Relaxed structures from a DFT study of CH3CHCH adsorbed on Ni/Si-terminated NiSi(111)

They can include metastable forms and reference structures, such as a clean host or a free molecule. Learned potentials proposed many of the starting structures, and made any amorphous part.

A slab (C3H5Ni42Si48), relaxed in rev-vdW-DF2 with the first 51 atoms held:
98
Lattice="12.2077 0 0 -3.6401 9.4845 0 0 0 25" pbc="T T F"
Si 10.925 0.632 6
Si 5.643 3.794 6
Si 0.36 6.955 6
Ni 10.224 2.833 6.214
Ni 4.942 5.995 6.214
Ni -0.341 9.156 6.214
Si 5.426 0.475 6.349
Si 0.144 3.637 6.349
Si 7.069 6.798 6.349
Si 1.746 1.488 6.425
Si 8.671 4.65 6.425
Si 3.389 7.811 6.425
Ni 3.874 2.291 6.56
Ni -1.409 5.453 6.56
Ni 5.516 8.614 6.56
Si 8.455 1.331 6.774
Si 3.172 4.492 6.774
Si -2.11 7.654 6.774
Ni 6.365 2.25 7.511
Ni 1.083 5.412 7.511
Ni 8.008 8.573 7.511
Ni -0.119 1.743 7.78
Ni 6.806 4.905 7.78
Ni 1.523 8.066 7.78
Si 9.998 2.662 8.517
Si 4.716 5.824 8.517
Si -0.567 8.985 8.517
Ni 2.372 1.702 8.731
Ni 9.297 4.863 8.731
Ni 4.015 8.025 8.731
Si 6.102 0.357 8.942
Si 4.499 2.505 8.866
Si 0.82 3.518 8.942
Si -0.783 5.667 8.866
Si 7.745 6.68 8.942
Si 6.142 8.828 8.866
Ni 8.229 1.16 9.077
Ni 2.947 4.321 9.077
Ni -2.336 7.483 9.077
Si 0.603 0.2 9.291
Si 7.528 3.361 9.291
Si 2.246 6.522 9.291
Ni 10.721 1.119 10.028
Ni 5.438 4.28 10.028
Ni 0.156 7.441 10.028
Ni 4.236 0.612 10.296
Ni -1.046 3.773 10.296
Ni 5.879 6.934 10.296
Si 2.147 1.531 11.033
Si 9.072 4.692 11.033
Si 3.789 7.854 11.033
Ni 6.731 0.578 11.243
Ni 1.436 3.704 11.236
Ni 8.36 6.877 11.223
Si 8.869 1.349 11.419
Si 3.573 4.49 11.418
Si -1.72 7.638 11.43
Si 5.172 2.372 11.484
Si -0.122 5.518 11.5
Si 6.818 8.688 11.482
Ni 0.394 0.002 11.588
Ni 7.299 3.165 11.588
Ni 2.028 6.324 11.583
Si 1.375 8.55 11.709
Si -0.345 2.228 11.789
Si 6.623 5.391 11.796
Ni 4.501 6.276 12.529
Ni -0.765 9.415 12.466
Ni 9.745 3.146 12.56
Ni 3.273 2.574 12.845
Ni -1.987 5.816 12.921
Ni 4.932 8.938 12.851
Si 1.246 3.387 13.635
Si 6.536 0.266 13.659
Ni 5.679 2.454 13.741
Ni 0.453 5.638 13.735
Si 8.202 6.618 13.654
Ni 7.387 8.858 13.698
Ni 1.287 8.065 13.829
Si 0.943 0.217 13.947
Si 7.818 3.173 13.948
Ni -0.57 1.901 13.979
Si 4.239 4.343 14.012
Ni 6.426 5.005 13.979
Si 2.608 6.206 13.956
Si 9.464 1.228 14.05
Si -0.926 7.561 14.057
Si 4.105 0.81 14.231
Si 5.865 7.229 14.206
Si -1.11 4.091 14.252
C -1.643 8.863 15.321
C 3.113 0.33 15.833
H -2.279 8.476 16.136
H 2.64 1.265 16.194
H 0.81 8.283 16.642
C 0.31 9.211 16.964
H 4.73 0.428 17.299
H -0.327 8.97 17.83

A slab (C3H5Ni42Si48), relaxed in rev-vdW-DF2 with the first 51 atoms held:
98
Lattice="12.2077 0 0 -3.6401 9.4845 0 0 0 25" pbc="T T F"
Si 10.925 0.632 6
Si 5.643 3.794 6
Si 0.36 6.955 6
Ni 10.224 2.833 6.214
Ni 4.942 5.995 6.214
Ni -0.341 9.156 6.214
Si 5.426 0.475 6.349
Si 0.144 3.637 6.349
Si 7.069 6.798 6.349
Si 1.746 1.488 6.425
Si 8.671 4.65 6.425
Si 3.389 7.811 6.425
Ni 3.874 2.291 6.56
Ni -1.409 5.453 6.56
Ni 5.516 8.614 6.56
Si 8.455 1.331 6.774
Si 3.172 4.492 6.774
Si -2.11 7.654 6.774
Ni 6.365 2.25 7.511
Ni 1.083 5.412 7.511
Ni 8.008 8.573 7.511
Ni -0.119 1.743 7.78
Ni 6.806 4.905 7.78
Ni 1.523 8.066 7.78
Si 9.998 2.662 8.517
Si 4.716 5.824 8.517
Si -0.567 8.985 8.517
Ni 2.372 1.702 8.731
Ni 9.297 4.863 8.731
Ni 4.015 8.025 8.731
Si 6.102 0.357 8.942
Si 4.499 2.505 8.866
Si 0.82 3.518 8.942
Si -0.783 5.667 8.866
Si 7.745 6.68 8.942
Si 6.142 8.828 8.866
Ni 8.229 1.16 9.077
Ni 2.947 4.321 9.077
Ni -2.336 7.483 9.077
Si 0.603 0.2 9.291
Si 7.528 3.361 9.291
Si 2.246 6.522 9.291
Ni 10.721 1.119 10.028
Ni 5.438 4.28 10.028
Ni 0.156 7.441 10.028
Ni 4.236 0.612 10.296
Ni -1.046 3.773 10.296
Ni 5.879 6.934 10.296
Si 2.147 1.531 11.033
Si 9.072 4.692 11.033
Si 3.789 7.854 11.033
Ni 6.718 0.555 11.223
Ni 1.448 3.739 11.241
Ni 8.364 6.865 11.229
Si 8.845 1.318 11.429
Si 3.586 4.511 11.418
Si -1.708 7.652 11.419
Si 5.177 2.365 11.484
Si -0.112 5.533 11.488
Si 6.805 8.679 11.502
Ni 0.386 -0.001 11.582
Ni 7.319 3.166 11.589
Ni 2.016 6.327 11.588
Si -0.269 2.227 11.71
Si 6.581 5.391 11.786
Si 1.34 8.553 11.796
Ni 9.798 3.095 12.471
Ni -0.783 9.44 12.532
Ni 4.461 6.308 12.559
Ni 3.292 2.617 12.85
Ni -2.012 5.737 12.854
Ni 4.937 8.975 12.917
Si 8.166 6.564 13.618
Si 6.562 0.298 13.654
Ni 5.753 2.54 13.701
Si 1.255 3.433 13.657
Ni 0.397 5.622 13.745
Ni 7.373 8.806 13.74
Ni -0.357 1.746 13.832
Si 2.537 6.339 13.949
Si 9.631 1.237 14.049
Si 7.88 3.387 13.96
Si 4.184 4.391 14.049
Ni 6.357 5.065 13.973
Si -1.046 7.509 14.017
Ni 1.143 8.171 13.98
Si -2.679 9.37 13.96
Si 4.226 0.911 14.205
Si -1.173 3.975 14.232
Si 5.81 7.253 14.255
C 8.937 2.532 15.33
C 10.091 3.434 15.848
H 8.3 2.144 16.144
H 8.924 5.257 16.19
H 10.799 2.815 16.429
C 9.609 4.588 16.733
H -1.75 5.189 17.093
H 9.068 4.202 17.613
